Relaxed structures from a DFT study of interstitial H in amorphous In-Ga oxide (In:Ga = 1:1)

They can include metastable forms and reference structures, such as a clean host or a free molecule. Learned potentials proposed many of the starting structures, and made any amorphous part.

A periodic cell (Ga36HIn36O108, charge +1), relaxed in r2SCAN:
181
Lattice="13.3057 0 0 0 13.3057 0 0 0 13.3057" pbc="T T T"
In 10.972 12.897 0.003
In 8.744 6.207 0.09
O 11.607 10.828 0.088
O 10.244 7.679 0.318
In 0.532 1.577 0.542
O 2.1 5.885 0.544
O 5.267 2.683 0.558
O 8.059 4.186 0.731
In 6.007 8.304 0.728
Ga 11.848 4.074 0.833
O 6.644 6.262 0.819
O 6.008 10.392 0.875
Ga 9.178 2.759 1.077
In 2.931 7.682 1.134
Ga 7.883 0.018 1.313
O 12.658 5.667 1.255
Ga 2.23 11.027 1.307
Ga 3.585 2.82 1.414
O 9.441 12.436 1.421
O 12.058 0.59 1.477
In 12.882 9.635 1.52
O 1.797 9.253 1.613
O 9.306 9.607 1.82
O 0.007 3.181 1.941
O 8.038 1.697 2.006
O 10.566 3.519 1.984
O 0.551 11.37 2.053
In 1.077 4.974 2.243
O 1.25 0.718 2.325
O 4.587 7.879 2.324
O 6.405 13.014 2.324
O 9.215 6.268 2.395
O 3.475 11.817 2.434
Ga 9.902 7.993 2.51
O 4.005 1.437 2.558
O 2.935 4.098 2.55
In 7.177 5.297 2.632
O 11.794 8.219 2.633
Ga 12.787 12.692 2.646
Ga 9.711 11.164 2.715
In 6.064 1.828 2.802
In 5.535 11.203 2.854
Ga 2.822 0.14 3.127
O 5.624 3.921 3.059
O 11.435 11.386 3.308
O 1.092 6.714 3.426
In 13.156 2.041 3.713
O 8.299 3.885 3.739
O 6.235 9.357 3.7
In 10.191 4.661 3.777
Ga 12.628 7.15 3.871
O 8.342 11.31 3.948
Ga 4.1 4.387 3.98
O 12.051 5.434 4.146
Ga 5.117 7.778 4.103
O 12.707 0.119 4.34
O 6.586 6.616 4.25
O 9.295 8.465 4.289
O 3.773 6.157 4.432
Ga 7.808 9.607 4.591
O 6.799 1.539 4.753
O 11.487 2.92 4.838
O 1.057 3.288 4.849
O 2.43 0.325 4.874
O 5.766 12.099 4.858
Ga 2.131 6.713 5.001
In 7.691 13.006 5.028
Ga 11.503 12.041 5.14
Ga 7.647 3.075 5.244
O 3.997 3.278 5.434
O 10.051 13.276 5.376
O 12.102 7.954 5.46
O 9.116 5.645 5.614
O 1.58 8.422 5.565
Ga 10.45 8.706 5.737
Ga 7.308 5.99 5.805
O 4.471 8.365 5.768
O 10.502 10.525 5.824
Ga 10.589 1.661 5.852
In 12.926 4.434 5.866
O 3 11.119 5.915
In 2.396 2.091 6.071
O 6.615 4.299 6.148
Ga 2.979 9.377 6.222
O 9.014 2.549 6.32
O 1.072 5.953 6.301
O 7.825 9.737 6.405
O 12.753 11.775 6.473
In 4.613 12.29 6.496
In 1.406 12.492 6.471
O 0.731 1.178 7.002
In 0.165 7.819 7.079
O 7.861 12.846 7.114
In 4.86 3.949 7.23
O 11.624 5.532 7.205
Ga 9.863 5.97 7.229
In 9.236 11.303 7.246
O 3.202 0.247 7.338
O 9.728 7.839 7.294
O 6.871 6.872 7.392
O 11.228 2.006 7.596
O 3.798 5.707 7.624
In 4.679 7.525 7.782
Ga 7.671 8.688 7.946
O 0.237 3.886 7.955
O 2.898 8.781 8.021
O 3.092 3.01 8.069
Ga 12.995 2.089 8.152
O 12.265 9.133 8.225
Ga 12.535 11.047 8.249
O 1.159 11.088 8.173
In 9.412 2.763 8.361
O 5.547 11.906 8.359
O 5.858 9.056 8.457
In 2.113 4.891 8.582
O 9.102 4.9 8.602
O 10.819 11.769 8.581
O 5.466 1.233 8.727
Ga 6.912 13.255 8.667
Ga 12.34 5.397 8.893
O 0.565 6.495 8.902
O 8.823 9.998 8.864
O 5.981 4.18 9.034
O 7.865 1.695 9.147
In 3.405 1.162 9.179
Ga 2.085 9.95 9.227
In 10.439 8.469 9.269
In 7.247 5.785 9.418
Ga 5.276 10.482 9.452
O 8.207 7.701 9.633
Ga 6.264 2.544 9.744
O 13.039 1.386 9.835
O 11.079 6.533 9.859
O 12.113 4.125 10.217
O 3.538 10.652 10.15
O 7.735 12.643 10.221
O 2.884 6.543 10.29
In 9.619 11.476 10.323
O 12.97 11.584 10.261
O 9.873 2.76 10.458
O 5.769 6.988 10.461
Ga 1.219 7.227 10.527
O 1.05 9.029 10.479
O 2.278 13.249 10.534
O 1.822 3.899 10.623
Ga 0.434 13.18 10.664
In 10.044 4.867 10.775
O 4.208 2.147 10.928
Ga 7.015 8.327 10.942
O 10.771 9.579 11.015
O 6.22 9.99 10.952
In 8.552 1.098 11.302
In 11.561 1.857 11.297
O 10.419 13.252 11.268
Ga 0.215 4.299 11.386
O 8.022 5.309 11.437
O 6.83 2.495 11.522
Ga 4.274 6.578 11.467
Ga 3.181 11.904 11.513
In 12.778 10.081 11.629
Ga 3.212 3.462 11.75
O 0.334 6.122 11.762
O 4.841 12.528 11.975
O 4.491 4.802 12.056
O 8.724 11.133 12.217
O 13.004 0.434 12.289
In 5.378 1.148 12.449
In 6.666 11.41 12.408
O 7.74 8.25 12.638
O 12.739 3.183 12.662
In 6.425 4.278 12.745
O 10.681 5.129 12.772
O 4.274 7.816 12.823
O 2.07 11.403 12.834
O 7.24 0.151 12.887
O 9.88 1.739 13.01
In 12.028 6.843 12.988
O 13.115 8.58 13.022
In 9.693 9.568 13.005
H 1.434 6.066 13.151
O 2.433 2.635 13.274

A periodic cell (Ga36HIn36O108, charge +1), relaxed in HSE06:
181
Lattice="13.3057 0 0 0 13.3057 0 0 0 13.3057" pbc="T T T"
In 10.975 12.882 0.012
In 8.727 6.209 0.084
O 11.601 10.824 0.075
O 10.225 7.675 0.301
O 5.254 2.657 0.53
O 2.097 5.93 0.549
In 0.527 1.581 0.554
O 8.041 4.194 0.713
In 6.01 8.299 0.725
Ga 11.839 4.072 0.829
O 6.658 6.278 0.845
O 6.009 10.38 0.889
Ga 9.161 2.769 1.058
In 2.948 7.712 1.126
O 12.661 5.655 1.24
Ga 7.875 0.028 1.294
Ga 2.224 11.045 1.319
Ga 3.594 2.811 1.42
O 9.429 12.44 1.411
O 12.064 0.571 1.46
In 12.887 9.631 1.498
O 1.795 9.264 1.581
O 9.326 9.617 1.815
O 8.012 1.71 1.974
O 0.004 3.185 1.951
O 10.545 3.532 1.965
O 0.533 11.36 2.056
In 1.085 4.978 2.209
O 1.248 0.718 2.324
O 4.588 7.897 2.324
O 6.407 13.012 2.315
O 9.213 6.278 2.397
O 2.925 4.092 2.546
Ga 9.9 8 2.507
O 3.466 11.821 2.461
O 4.009 1.44 2.578
In 7.163 5.297 2.634
O 11.796 8.221 2.615
Ga 9.705 11.177 2.713
Ga 12.781 12.692 2.653
In 6.065 1.818 2.813
In 5.534 11.217 2.86
O 5.611 3.911 3.049
Ga 2.815 0.151 3.144
O 11.417 11.414 3.322
O 1.068 6.7 3.413
In 13.166 2.049 3.721
O 8.292 3.906 3.741
O 6.225 9.381 3.723
In 10.179 4.673 3.757
Ga 12.612 7.146 3.862
Ga 4.089 4.388 3.974
O 8.349 11.318 3.957
Ga 5.118 7.788 4.098
O 12.016 5.444 4.155
O 12.692 0.141 4.329
O 6.57 6.611 4.25
O 9.295 8.486 4.282
O 3.75 6.156 4.425
Ga 7.807 9.62 4.597
O 6.844 1.538 4.738
O 11.491 2.926 4.821
O 2.397 0.338 4.884
O 1.04 3.262 4.895
O 5.772 12.121 4.865
Ga 2.108 6.72 4.979
In 7.702 13.003 5.044
Ga 11.5 12.06 5.149
Ga 7.659 3.084 5.249
O 3.977 3.301 5.445
O 12.092 7.964 5.443
O 10.054 13.296 5.379
O 9.101 5.647 5.625
O 1.578 8.427 5.565
Ga 10.443 8.713 5.734
Ga 10.594 1.68 5.84
Ga 7.299 5.988 5.804
O 4.454 8.365 5.758
O 10.512 10.531 5.843
In 12.916 4.438 5.861
O 3.009 11.126 5.94
In 2.405 2.088 6.089
O 6.597 4.297 6.13
Ga 2.969 9.382 6.223
O 9.028 2.57 6.323
O 1.022 5.979 6.261
O 7.839 9.717 6.411
O 12.762 11.803 6.475
In 4.634 12.269 6.509
In 1.425 12.5 6.497
O 0.79 1.169 7.08
In 0.148 7.816 7.054
O 7.875 12.814 7.114
In 4.847 3.988 7.222
O 11.612 5.494 7.207
Ga 9.861 5.963 7.234
O 3.257 0.257 7.333
O 9.745 7.83 7.291
In 9.244 11.279 7.265
O 6.855 6.866 7.388
O 11.251 2.025 7.576
O 3.782 5.717 7.66
In 4.673 7.532 7.751
O 0.26 3.892 7.96
Ga 7.663 8.68 7.955
O 2.916 8.797 8.02
O 3.125 3.014 8.089
Ga 13.008 2.1 8.165
O 12.274 9.124 8.212
Ga 12.539 11.042 8.234
O 1.156 11.077 8.167
In 9.45 2.77 8.358
O 5.575 11.875 8.351
O 5.851 9.036 8.47
In 2.123 4.87 8.637
O 9.098 4.893 8.606
O 10.823 11.739 8.596
Ga 6.936 13.229 8.669
O 5.495 1.182 8.809
Ga 12.347 5.403 8.886
O 0.576 6.489 8.895
O 8.832 9.979 8.867
O 6.004 4.169 9.007
O 7.905 1.694 9.112
In 3.427 1.161 9.181
Ga 2.083 9.948 9.229
In 10.444 8.466 9.256
In 7.246 5.783 9.422
Ga 5.269 10.467 9.455
O 8.19 7.695 9.626
Ga 6.331 2.541 9.702
O 13.014 1.383 9.841
O 11.063 6.53 9.829
O 3.534 10.656 10.148
O 12.116 4.146 10.214
O 7.794 12.653 10.202
O 2.872 6.528 10.323
In 9.627 11.463 10.333
O 12.994 11.583 10.271
O 9.896 2.754 10.454
O 5.776 6.966 10.482
Ga 1.212 7.223 10.524
O 1.049 9.022 10.474
O 2.282 13.239 10.508
O 1.814 3.909 10.655
Ga 0.44 13.189 10.666
In 10.05 4.866 10.77
Ga 7.005 8.32 10.941
O 4.162 2.12 10.959
O 10.767 9.57 11.003
O 6.217 9.987 10.952
In 8.568 1.087 11.297
In 11.562 1.842 11.313
O 10.426 13.235 11.298
Ga 0.199 4.312 11.397
O 8.027 5.296 11.431
O 6.835 2.48 11.494
Ga 4.278 6.563 11.476
Ga 3.188 11.913 11.51
In 12.758 10.072 11.607
Ga 3.204 3.448 11.775
O 0.32 6.132 11.767
O 4.854 12.517 11.97
O 4.498 4.787 12.064
O 8.702 11.093 12.2
O 13.024 0.457 12.289
In 5.386 1.137 12.412
In 6.655 11.386 12.428
O 7.724 8.241 12.635
O 12.724 3.187 12.665
In 6.426 4.247 12.725
O 10.674 5.142 12.761
O 4.287 7.805 12.828
O 7.238 0.133 12.868
O 2.106 11.438 12.855
O 9.862 1.744 12.999
In 12.015 6.843 13
O 13.081 8.586 13.006
In 9.696 9.565 13.005
H 1.437 6.099 13.154
O 2.414 2.653 13.304

A periodic cell (Ga36In36O108), relaxed in r2SCAN:
180
Lattice="13.3057 0 0 0 13.3057 0 0 0 13.3057" pbc="T T T"
O 2.432 2.626 -0.001
In 10.993 12.908 0.006
In 8.742 6.216 0.095
O 11.61 10.842 0.093
O 10.246 7.691 0.326
O 2.233 5.809 0.454
In 0.535 1.602 0.556
O 5.264 2.699 0.554
O 8.047 4.19 0.729
In 5.977 8.311 0.728
O 6.632 6.264 0.815
Ga 11.843 4.087 0.869
O 6.014 10.409 0.87
Ga 9.171 2.769 1.069
In 2.886 7.596 1.063
Ga 7.894 0.017 1.318
O 12.6 5.693 1.322
Ga 2.256 10.99 1.313
Ga 3.592 2.804 1.441
O 9.458 12.447 1.425
O 12.072 0.599 1.489
In 12.911 9.637 1.537
O 1.819 9.226 1.608
O 9.31 9.619 1.823
O 0.021 3.214 1.936
O 8.036 1.704 1.999
O 10.549 3.514 1.997
In 1.18 5.03 2.019
O 0.578 11.372 2.065
O 1.258 0.724 2.342
O 4.553 7.911 2.304
O 9.197 6.272 2.39
O 3.483 11.798 2.449
O 6.476 12.995 2.405
O 4.046 1.365 2.512
Ga 9.904 7.993 2.496
In 7.153 5.295 2.626
O 11.792 8.229 2.635
O 2.861 3.944 2.66
Ga 9.73 11.17 2.717
Ga 12.824 12.708 2.655
In 6.076 1.829 2.809
In 5.537 11.191 2.852
Ga 2.83 0.128 3.138
O 5.594 3.914 3.054
O 11.455 11.398 3.307
O 1.067 6.673 3.394
In 13.165 2.074 3.704
O 8.268 3.886 3.745
O 6.252 9.346 3.683
In 10.163 4.655 3.79
Ga 12.619 7.112 3.842
Ga 4.072 4.362 3.998
O 8.372 11.299 3.964
Ga 5.102 7.772 4.069
O 11.988 5.441 4.197
O 6.571 6.609 4.245
O 12.717 0.139 4.348
O 9.304 8.456 4.284
O 3.76 6.141 4.418
Ga 7.818 9.595 4.585
O 6.793 1.539 4.767
O 11.47 2.912 4.818
O 2.457 0.312 4.892
O 1.033 3.23 4.947
Ga 2.103 6.697 4.949
O 5.761 12.069 4.868
In 7.673 12.993 5.005
Ga 11.519 12.046 5.137
Ga 7.641 3.075 5.263
O 12.117 7.95 5.442
O 10.059 13.267 5.389
O 4.006 3.255 5.459
O 1.589 8.418 5.531
O 9.1 5.643 5.628
Ga 10.468 8.699 5.726
Ga 10.595 1.658 5.846
Ga 7.295 5.993 5.804
O 4.485 8.361 5.751
O 10.521 10.519 5.823
In 12.916 4.437 5.872
O 3.005 11.11 5.942
In 2.401 2.074 6.111
O 6.605 4.301 6.156
Ga 2.987 9.36 6.199
O 9.021 2.549 6.32
O 1.058 5.957 6.271
O 7.826 9.737 6.398
O 12.768 11.767 6.468
In 4.619 12.287 6.505
In 1.42 12.486 6.493
O 0.764 1.147 7.085
In 0.178 7.818 7.059
O 7.853 12.844 7.1
In 4.849 3.958 7.243
O 11.604 5.483 7.214
Ga 9.858 5.97 7.243
In 9.241 11.309 7.226
O 9.732 7.841 7.283
O 3.23 0.252 7.36
O 6.862 6.879 7.389
O 11.243 2.017 7.588
O 3.791 5.712 7.636
In 4.678 7.528 7.774
Ga 7.667 8.698 7.945
O 0.253 3.896 7.979
O 2.887 8.776 8.005
O 3.095 3.019 8.103
Ga 13.005 2.105 8.171
O 12.27 9.139 8.212
O 1.156 11.103 8.195
Ga 12.534 11.05 8.246
In 9.431 2.774 8.361
O 5.849 9.069 8.44
O 5.562 11.905 8.361
In 2.118 4.905 8.632
O 9.071 4.894 8.599
O 10.82 11.78 8.57
Ga 6.921 13.256 8.667
O 5.466 1.218 8.786
Ga 12.344 5.398 8.899
O 0.559 6.517 8.872
O 8.83 10.01 8.853
O 5.982 4.181 9.034
O 7.876 1.695 9.12
In 3.398 1.176 9.211
Ga 2.087 9.944 9.221
In 10.441 8.48 9.255
In 7.237 5.796 9.419
Ga 5.277 10.484 9.451
O 8.192 7.717 9.629
Ga 6.295 2.551 9.735
O 13.023 1.393 9.85
O 11.027 6.523 9.787
O 3.539 10.652 10.143
O 12.094 4.114 10.218
O 7.748 12.652 10.223
O 2.856 6.546 10.285
In 9.631 11.483 10.32
O 12.946 11.598 10.272
O 5.745 6.998 10.443
O 9.853 2.764 10.467
Ga 1.191 7.236 10.538
O 1.05 9.042 10.479
O 2.265 13.237 10.537
O 1.796 3.927 10.662
Ga 0.421 13.189 10.674
In 10.044 4.88 10.78
O 6.229 9.998 10.944
O 4.155 2.162 10.968
Ga 6.997 8.321 10.95
O 10.77 9.585 11.008
In 8.555 1.098 11.309
In 11.56 1.89 11.307
O 10.424 13.262 11.272
Ga 0.19 4.353 11.417
O 8.013 5.32 11.435
O 6.83 2.491 11.517
Ga 4.245 6.588 11.472
Ga 3.18 11.9 11.513
O 0.145 6.175 11.621
In 12.778 10.089 11.634
Ga 3.184 3.506 11.799
O 4.517 4.808 12.004
O 4.842 12.534 11.958
O 8.727 11.14 12.214
O 13.004 0.455 12.302
In 5.357 1.163 12.439
In 6.668 11.418 12.402
O 7.732 8.254 12.642
O 12.725 3.212 12.679
In 6.419 4.291 12.737
O 10.66 5.141 12.784
O 4.288 7.867 12.782
O 2.085 11.4 12.845
O 7.223 0.157 12.905
O 9.879 1.741 13.014
In 12.055 6.855 13.032
O 13.115 8.608 13.032
In 9.699 9.579 13.008

A periodic cell (Ga36In36O108), relaxed in HSE06:
180
Lattice="13.3057 0 0 0 13.3057 0 0 0 13.3057" pbc="T T T"
O 2.416 2.637 0.025
In 10.999 12.893 0.015
In 8.729 6.217 0.09
O 11.607 10.837 0.078
O 10.232 7.688 0.305
O 5.251 2.67 0.533
O 2.229 5.846 0.473
In 0.533 1.601 0.564
O 8.033 4.195 0.714
In 5.976 8.301 0.724
O 6.645 6.274 0.838
Ga 11.841 4.081 0.864
O 6.016 10.392 0.886
Ga 9.158 2.778 1.055
In 2.902 7.615 1.07
Ga 7.886 0.027 1.296
O 12.605 5.68 1.3
Ga 2.25 11.007 1.325
Ga 3.598 2.795 1.448
O 9.445 12.449 1.412
O 12.079 0.579 1.473
In 12.922 9.625 1.512
O 1.817 9.236 1.574
O 9.332 9.629 1.818
O 0.02 3.213 1.939
O 8.014 1.712 1.971
O 10.534 3.527 1.979
In 1.183 5.035 2.004
O 0.56 11.358 2.072
O 1.255 0.719 2.341
O 4.559 7.926 2.308
O 9.198 6.286 2.39
O 6.457 12.997 2.365
O 4.042 1.378 2.547
Ga 9.906 8.003 2.496
O 3.475 11.801 2.476
O 2.862 3.955 2.648
In 7.141 5.296 2.628
O 11.797 8.231 2.617
Ga 9.723 11.184 2.715
Ga 12.818 12.705 2.662
In 6.075 1.816 2.818
In 5.537 11.208 2.858
O 5.59 3.904 3.05
Ga 2.821 0.136 3.155
O 11.434 11.426 3.323
O 1.051 6.671 3.384
In 13.171 2.08 3.706
O 8.269 3.909 3.744
O 6.24 9.377 3.713
In 10.157 4.672 3.767
Ga 12.61 7.117 3.838
Ga 4.067 4.365 3.992
O 8.372 11.314 3.968
Ga 5.107 7.787 4.069
O 11.964 5.456 4.202
O 6.561 6.61 4.244
O 12.701 0.161 4.336
O 9.305 8.482 4.279
O 3.745 6.142 4.417
Ga 7.818 9.613 4.592
O 6.842 1.539 4.748
O 11.473 2.923 4.798
O 2.421 0.324 4.902
Ga 2.088 6.706 4.933
O 5.771 12.106 4.872
O 1.011 3.206 4.981
In 7.693 12.996 5.031
Ga 11.512 12.068 5.147
Ga 7.653 3.088 5.26
O 12.108 7.965 5.428
O 10.061 13.293 5.388
O 3.983 3.28 5.469
O 1.588 8.421 5.541
O 9.087 5.647 5.637
O 4.468 8.364 5.743
Ga 10.461 8.709 5.725
Ga 10.598 1.682 5.832
Ga 7.289 5.992 5.802
O 10.525 10.53 5.841
In 12.907 4.443 5.864
O 3.014 11.121 5.962
In 2.408 2.074 6.124
O 6.587 4.301 6.134
O 1.012 5.98 6.232
Ga 2.978 9.37 6.203
O 9.032 2.573 6.32
O 7.84 9.72 6.407
O 12.772 11.802 6.472
In 4.638 12.271 6.515
In 1.436 12.496 6.517
In 0.162 7.814 7.039
O 7.871 12.815 7.107
O 0.821 1.143 7.157
In 4.837 3.996 7.233
O 11.593 5.446 7.215
Ga 9.856 5.962 7.247
O 9.75 7.832 7.281
In 9.248 11.284 7.251
O 3.281 0.265 7.354
O 6.846 6.874 7.384
O 11.263 2.036 7.568
O 3.777 5.724 7.668
In 4.674 7.535 7.743
O 0.276 3.902 7.984
Ga 7.657 8.689 7.956
O 2.911 8.796 8.006
O 3.126 3.024 8.12
Ga 13.015 2.115 8.181
O 12.276 9.131 8.2
Ga 12.538 11.044 8.232
O 1.154 11.085 8.182
In 9.461 2.779 8.357
O 5.59 11.876 8.351
O 5.843 9.049 8.456
O 9.067 4.886 8.601
O 10.824 11.749 8.588
In 2.128 4.885 8.679
Ga 6.942 13.234 8.671
O 5.49 1.168 8.872
Ga 12.35 5.402 8.891
O 0.568 6.511 8.863
O 8.838 9.988 8.859
O 6.002 4.17 9.007
O 7.904 1.698 9.082
In 3.417 1.177 9.211
In 10.447 8.474 9.243
Ga 2.087 9.943 9.223
In 7.234 5.792 9.426
Ga 5.269 10.473 9.454
O 8.172 7.707 9.624
Ga 6.35 2.548 9.7
O 11.013 6.518 9.763
O 12.996 1.387 9.854
O 3.535 10.661 10.141
O 12.092 4.127 10.208
O 7.808 12.664 10.202
O 2.844 6.527 10.317
In 9.637 11.47 10.332
O 12.977 11.595 10.279
O 9.872 2.753 10.461
O 5.75 6.973 10.467
Ga 1.183 7.229 10.534
O 1.05 9.034 10.473
O 2.268 13.232 10.515
O 1.789 3.931 10.688
Ga 0.427 13.198 10.675
In 10.048 4.875 10.775
O 6.223 9.995 10.946
O 4.113 2.134 10.997
Ga 6.985 8.313 10.951
O 10.769 9.577 10.995
In 8.569 1.089 11.308
In 11.558 1.874 11.322
O 10.429 13.243 11.303
Ga 0.173 4.357 11.417
O 8.017 5.305 11.429
O 6.834 2.479 11.493
Ga 4.245 6.569 11.486
Ga 3.186 11.913 11.512
O 0.124 6.179 11.615
In 12.761 10.08 11.611
Ga 3.177 3.488 11.82
O 4.519 4.789 12.02
O 4.854 12.523 11.961
O 8.702 11.095 12.195
O 13.021 0.474 12.301
In 5.367 1.152 12.406
In 6.654 11.39 12.427
O 7.715 8.24 12.64
O 12.71 3.214 12.676
In 6.42 4.261 12.724
O 10.65 5.152 12.77
O 4.296 7.851 12.791
O 7.226 0.138 12.878
O 2.119 11.439 12.868
O 9.863 1.748 13.005
In 12.043 6.85 13.034
O 13.081 8.61 13.013
In 9.706 9.576 13.008

A periodic cell (Ga36HIn36O108, charge +1), relaxed in r2SCAN:
181
Lattice="13.3057 0 0 0 13.3057 0 0 0 13.3057" pbc="T T T"
In 8.755 6.205 0.092
O 11.594 10.838 0.087
O 10.262 7.681 0.315
H 3.037 5.392 0.422
In 0.514 1.589 0.547
O 5.263 2.666 0.561
O 2.213 5.871 0.6
O 8.052 4.186 0.733
In 5.993 8.298 0.723
Ga 11.848 4.094 0.835
O 6.625 6.248 0.81
O 6.002 10.391 0.87
Ga 9.18 2.765 1.074
In 2.887 7.755 1.133
Ga 7.892 0.021 1.31
O 12.692 5.671 1.26
Ga 2.217 11.048 1.31
Ga 3.583 2.751 1.427
O 9.448 12.438 1.421
O 12.044 0.609 1.479
In 12.85 9.673 1.544
O 1.768 9.29 1.687
O 9.306 9.607 1.818
O 0.001 3.188 1.948
O 8.05 1.698 2.009
O 10.561 3.537 1.981
O 0.533 11.418 2.018
In 1.095 4.963 2.242
O 1.259 0.746 2.33
O 4.573 7.901 2.314
O 6.428 13.006 2.337
O 9.205 6.271 2.386
O 3.469 11.813 2.442
Ga 9.897 7.992 2.509
O 4.03 1.392 2.572
O 2.934 4.035 2.558
In 7.18 5.29 2.629
O 11.788 8.222 2.636
Ga 12.761 12.711 2.649
Ga 9.707 11.163 2.713
In 6.081 1.823 2.808
In 5.537 11.202 2.851
Ga 2.813 0.13 3.142
O 5.629 3.912 3.059
O 11.436 11.38 3.304
O 1.093 6.719 3.403
In 13.17 2.045 3.719
O 8.3 3.885 3.747
O 6.241 9.354 3.694
In 10.193 4.655 3.789
Ga 12.63 7.146 3.862
Ga 4.102 4.373 3.977
O 8.348 11.304 3.954
O 12.052 5.432 4.137
Ga 5.119 7.776 4.085
O 6.582 6.608 4.246
O 12.694 0.125 4.344
O 9.293 8.46 4.29
O 3.769 6.146 4.409
Ga 7.809 9.604 4.595
O 6.805 1.537 4.761
O 11.491 2.917 4.837
O 2.405 0.331 4.88
O 1.065 3.291 4.858
O 5.766 12.093 4.859
Ga 2.131 6.715 4.978
In 7.693 13.001 5.027
Ga 11.502 12.035 5.145
Ga 7.652 3.074 5.254
O 4.005 3.269 5.437
O 10.05 13.27 5.379
O 12.103 7.945 5.455
O 1.578 8.427 5.54
O 9.119 5.649 5.618
O 4.465 8.364 5.748
Ga 10.452 8.697 5.735
Ga 7.31 5.988 5.803
O 10.503 10.518 5.826
Ga 10.597 1.655 5.852
In 12.927 4.436 5.863
O 3.002 11.123 5.915
In 2.399 2.094 6.081
O 6.62 4.296 6.158
Ga 2.974 9.379 6.203
O 9.024 2.545 6.321
O 1.067 5.959 6.273
O 7.816 9.734 6.409
O 12.757 11.771 6.472
In 4.623 12.28 6.503
In 1.409 12.495 6.48
O 0.74 1.178 7.016
In 0.174 7.82 7.067
O 7.86 12.841 7.115
In 4.858 3.954 7.231
O 11.614 5.501 7.198
Ga 9.862 5.967 7.242
In 9.234 11.295 7.247
O 3.218 0.249 7.335
O 9.725 7.838 7.292
O 6.864 6.87 7.388
O 11.236 2.001 7.596
O 3.792 5.709 7.614
In 4.675 7.527 7.752
O 0.25 3.889 7.952
Ga 7.67 8.682 7.95
O 2.889 8.782 8.003
O 3.097 3.013 8.081
Ga 13.002 2.097 8.157
O 12.271 9.136 8.216
O 1.161 11.104 8.183
Ga 12.537 11.048 8.251
In 9.425 2.764 8.362
O 5.556 11.893 8.363
O 5.852 9.039 8.467
In 2.112 4.897 8.592
O 9.081 4.89 8.598
O 10.819 11.765 8.579
Ga 6.916 13.248 8.671
O 5.47 1.22 8.753
Ga 12.342 5.396 8.887
O 0.565 6.505 8.87
O 8.824 9.994 8.869
O 7.87 1.696 9.14
O 5.959 4.187 9.051
In 3.406 1.159 9.181
Ga 2.086 9.948 9.219
In 10.446 8.475 9.261
In 7.246 5.782 9.421
Ga 5.279 10.471 9.456
O 8.195 7.699 9.635
Ga 6.278 2.547 9.737
O 13.043 1.384 9.835
O 11.043 6.52 9.798
O 3.54 10.647 10.145
O 12.103 4.113 10.204
O 7.742 12.644 10.224
O 2.87 6.542 10.275
In 9.627 11.477 10.325
O 12.963 11.586 10.269
O 9.866 2.761 10.463
O 5.772 6.963 10.504
Ga 1.201 7.229 10.519
O 1.054 9.034 10.474
O 2.28 13.246 10.539
O 1.798 3.915 10.633
Ga 0.433 13.18 10.667
In 10.052 4.872 10.779
O 4.194 2.154 10.933
Ga 7.014 8.316 10.955
O 10.781 9.575 11.014
O 6.218 9.979 10.96
In 8.556 1.104 11.301
In 11.569 1.871 11.29
O 10.422 13.26 11.263
Ga 0.193 4.341 11.399
O 8.023 5.307 11.443
O 6.824 2.512 11.522
Ga 4.246 6.595 11.464
Ga 3.186 11.897 11.509
In 12.788 10.083 11.639
Ga 3.18 3.444 11.746
O 0.213 6.161 11.656
O 4.844 12.527 11.967
O 4.402 4.829 12.171
O 8.726 11.128 12.213
O 13.004 0.439 12.292
In 5.385 1.148 12.436
In 6.67 11.41 12.407
O 12.735 3.197 12.664
O 7.742 8.244 12.651
In 6.408 4.292 12.755
O 10.688 5.139 12.78
O 4.243 7.83 12.825
O 2.081 11.374 12.828
O 7.244 0.154 12.887
O 9.878 1.738 13.011
In 12.072 6.865 13.015
In 9.698 9.565 13.002
O 13.146 8.615 13.057
O 2.42 2.636 13.287
In 10.972 12.908 13.302
